Relaxed structures: Pnnm PtGe2(010) on Fm-3m MgO(100)

1 cell of PtGe2(010) on 2 of MgO(100), with [001] along [011]; the film is strained by +2.8% and +0.7% in the plane and −1.3% along its normal. The learned potential PET-MAD placed the film on the substrate, for up to three pairs of terminations. DFT then relaxed up to 6 Å on each side of the interface, with the rest of the substrate held and the rest of the film rigid, and the same atoms of each slab alone.

The strained slab of Pnnm PtGe2(010) alone (8 Ge and 4 Pt atoms), relaxed in r2SCAN+rVV10:
12
Lattice="2.9591 0 0 0 5.9181 0 0 0 24" pbc="T T F"
Ge 1.49 1.62 6.816
Pt 0.011 3.466 7.553
Ge 1.49 5.417 8.133
Ge 0.01 2.415 9.766
Pt 1.489 0.485 10.465
Ge 0.01 4.468 11.228
Ge 1.488 1.53 12.757
Pt 0.008 3.454 13.541
Ge 1.487 5.41 14.245
Ge 0.008 2.399 15.858
Pt 1.485 0.459 16.515
Ge 0.005 4.504 17.232
